Relaxed surfaces of HfTiAs (I4/mmm)

Miller indices refer to the conventional cell with roughly a = 3.8 Å, c = 14.7 Å. A slab's termination, or an adsorbate's site, needn't be the most stable one. Unless it was free, the lattice is the bulk crystal's, which may come from another functional.

A (001) slab with NH added as an adsorbate (As4HHf4NTi4), relaxed in r2SCAN with the first 8 atoms held:
14
Lattice="3.7461 3.7461 0 -3.7461 3.7461 0 0 0 20.3035" pbc="T T F"
Hf 0 0 6.539
Hf 0 3.746 6.539
As -1.873 1.873 6.934
As 1.873 1.873 6.934
Ti 0 1.873 8.902
Ti -1.873 3.746 8.902
Ti 1.873 3.746 8.902
Ti 0 5.619 8.902
As -1.686 5.619 10.857
As 1.69 5.619 10.85
Hf 0.008 0.255 11.598
Hf 0.008 3.491 11.598
N 0 1.873 12.936
H -0.766 1.874 13.614

A (001) slab with NH added as an adsorbate (As4HHf4NTi4), relaxed in r2SCAN with the first 8 atoms held:
14
Lattice="3.7461 3.7461 0 -3.7461 3.7461 0 0 0 20.3035" pbc="T T F"
Hf 0 0 6.539
Hf 0 3.746 6.539
As -1.873 1.873 6.934
As 1.873 1.873 6.934
Ti 0 1.873 8.902
Ti -1.873 3.746 8.902
Ti 1.873 3.746 8.902
Ti 0 5.619 8.902
As -1.874 5.617 10.896
As 1.874 5.617 10.896
Hf 0 3.745 11.358
Hf 0 7.486 11.689
N 0 7.469 13.531
H 0 7.452 14.542

A (001) slab with N2 added as an adsorbate (As4Hf4N2Ti4), relaxed in r2SCAN with the first 8 atoms held:
14
Lattice="3.7461 3.7461 0 -3.7461 3.7461 0 0 0 20.3035" pbc="T T F"
Hf 0 0 6.539
Hf 0 3.746 6.539
As -1.873 1.873 6.934
As 1.873 1.873 6.934
Ti 0 1.873 8.902
Ti -1.873 3.746 8.902
Ti 1.873 3.746 8.902
Ti 0 5.619 8.902
As -1.714 5.611 10.875
As 1.714 5.611 10.876
Hf 0 0.202 11.487
Hf 0 3.516 11.572
N 0.001 1.653 13.05
N 0.001 2.686 13.635

A (001) slab with N2 added as an adsorbate (As4Hf4N2Ti4), relaxed in r2SCAN with the first 8 atoms held:
14
Lattice="3.7461 3.7461 0 -3.7461 3.7461 0 0 0 20.3035" pbc="T T F"
Hf 0 0 6.539
Hf 0 3.746 6.539
As -1.873 1.873 6.934
As 1.873 1.873 6.934
Ti 0 1.873 8.902
Ti -1.873 3.746 8.902
Ti 1.873 3.746 8.902
Ti 0 5.619 8.902
As -1.873 1.873 10.887
As 1.873 1.873 10.887
Hf 0 0 11.343
Hf 0.001 3.746 11.268
N 3.738 3.745 13.56
N 3.729 3.743 14.677
